Relaxed point defects in Nd3SbTe2 (Immm)

Each is one defect in a periodic cell, named by the atoms that it adds and removes. Nearby atoms may have rearranged, and its site needn't be the most stable one. Unless it was free, the lattice is the bulk crystal's, which may come from another functional.

One interstitial O atom (Nd36OSb12Te24), relaxed in r2SCAN with the lattice free:
73
Lattice="0 -12.7215 0 -13.5434 19.0822 0 27.0869 -57.2466 -13.6218" pbc="T T T"
Sb 27.061 -66.666 -13.615
Nd 22.874 -63.415 -13.615
Nd 26.765 -63.415 -13.615
O 24.819 -62.104 -13.615
Sb 22.328 -60.226 -13.615
Nd 22.56 -57.113 -13.615
Sb 18.082 -54.021 -13.615
Sb 22.577 -53.945 -13.615
Nd 13.535 -50.752 -13.615
Nd 18.074 -50.84 -13.615
Sb 18.013 -47.66 -13.615
Nd 18.021 -44.479 -13.615
Sb 13.767 -41.144 -13.615
Nd 11.276 -41.578 -11.726
Nd 11.276 -35.098 -11.451
Nd 20.336 -54.038 -11.435
Te 20.386 -50.85 -11.365
Nd 15.759 -47.678 -11.435
Nd 20.223 -47.67 -11.39
Te 15.709 -44.489 -11.365
Nd 15.872 -41.309 -11.39
Te 15.826 -50.85 -11.33
Te 20.269 -44.49 -11.33
Te 11.276 -38.3 -11.338
Te 11.276 -31.986 -11.033
Te 13.491 -41.366 -9.159
Te 9.06 -28.645 -9.159
Te 18 -47.684 -9.079
Te 9.023 -34.999 -9.069
Te 13.528 -34.999 -9.069
Te 4.551 -22.241 -9.079
Nd 13.549 -38.174 -9.018
Nd 9.002 -25.452 -9.018
Nd 4.461 -25.423 -8.991
Nd 4.547 -19.062 -8.991
Nd 8.967 -31.82 -8.882
Nd 13.584 -31.82 -8.882
Sb 11.276 -38.192 -6.857
Sb 6.733 -25.457 -6.859
Sb 2.275 -19.096 -6.859
Nd 11.276 -35.014 -6.785
Sb 11.276 -31.831 -6.751
Nd 11.276 -28.653 -6.823
Nd 6.762 -28.635 -6.841
Nd 2.246 -22.274 -6.841
Nd 6.762 -22.274 -6.767
Nd 2.246 -15.914 -6.767
Sb 6.733 -19.096 -6.75
Sb 2.275 -12.735 -6.75
Nd 8.967 -25.459 -4.726
Nd 0.041 -19.099 -4.726
Nd 9.002 -31.813 -4.59
Nd 4.547 -25.423 -4.617
Nd 4.461 -19.062 -4.617
Nd 0.006 -12.731 -4.59
Te 9.023 -28.638 -4.539
Te 4.457 -22.241 -4.529
Te 4.551 -15.88 -4.529
Te -0.015 -9.556 -4.539
Te -0.052 -15.923 -4.449
Te -4.483 -3.202 -4.449
Te -2.268 -6.543 -2.575
Te 2.282 -12.686 -2.278
Te -2.268 -0.135 -2.27
Te -6.818 0.036 -2.278
Nd 2.329 -15.866 -2.218
Nd -2.268 -9.655 -2.157
Nd 2.215 -9.513 -2.173
Te -6.701 -6.325 -2.243
Te 2.165 -6.325 -2.243
Nd -6.864 -3.145 -2.218
Nd -6.751 3.208 -2.173
Nd -2.268 -3.414 -1.882
